Relaxed crystal structures

Ti2GeO6 (Ibam), relaxed in HSE06:
{"group": "Ibam", "cell": {"a": 5.862, "b": 12.244, "c": 9.883}, "sites": [["Ti", "8j", 0.1945, 0.1662, 0], ["Ge", "4a", 0, 0, 0.25], ["O", "8j", 0.0356, 0.7378, 0], ["O", "16k", 0.1707, 0.0819, 0.1482]]}

CdTi(BO3)2 (R-3), relaxed in HSE06:
{"group": "R-3", "cell": {"a": 4.777, "c": 15.339}, "sites": [["Cd", "3a", 0, 0, 0], ["Ti", "3b", 0, 0, 0.5], ["B", "6c", 0, 0, 0.2401], ["O", "18f", 0.0276, 0.4027, 0.908]]}

TlTiTaO5 (Pnma), relaxed in HSE06:
{"group": "Pnma", "cell": {"a": 6.441, "b": 3.79, "c": 19.206}, "sites": [["Tl", "4c", 0.2393, 0.25, 0.2004], ["Ti", "4c", 0.1798, 0.25, 0.5335], ["Ta", "4c", 0.2234, 0.25, 0.8961], ["O", "4c", 0.0322, 0.25, 0.615], ["O", "4c", 0.1614, 0.25, 0.8051], ["O", "4c", 0.2619, 0.25, 0.4242], ["O", "4c", 0.3545, 0.25, 0.0084], ["O", "4c", 0.4335, 0.25, 0.5687]]}

TbTiTaO6 (Pna21), relaxed in HSE06:
{"group": "Pna2_1", "cell": {"a": 10.968, "b": 5.206, "c": 7.379}, "sites": [["Tb", "4a", 0.0446, 0.0442, 0], ["Ti", "4a", 0.1406, 0.5372, 0.2571], ["Ta", "4a", 0.1448, 0.5399, 0.7423], ["O", "4a", 0.0244, 0.2645, 0.2896], ["O", "4a", 0.0275, 0.2601, 0.708], ["O", "4a", 0.1176, 0.6716, 0.4965], ["O", "4a", 0.1432, 0.4409, 1.0006], ["O", "4a", 0.207, 0.8767, 0.1839], ["O", "4a", 0.2125, 0.8812, 0.8134]]}

TbTiTaO6 (Pmn21), relaxed in HSE06:
{"group": "Pmn2_1", "cell": {"a": 7.388, "b": 10.981, "c": 5.208}, "sites": [["Tb", "2a", 0, 0.8059, 0.0442], ["Tb", "2a", 0, 0.2831, 0.4537], ["Ti", "4b", 0.2567, 0.8987, 0.5396], ["Ta", "4b", 0.7574, 0.6128, 0.4604], ["O", "4b", 0.2901, 0.774, 0.2661], ["O", "2a", 0, 0.132, 0.1608], ["O", "2a", 0, 0.891, 0.4476], ["O", "4b", 0.1898, 0.9602, 0.8771], ["O", "4b", 0.7927, 0.7217, 0.7444], ["O", "2a", 0, 0.632, 0.3165], ["O", "2a", 0, 0.3946, 0.0658], ["O", "4b", 0.6816, 0.5397, 0.1195]]}
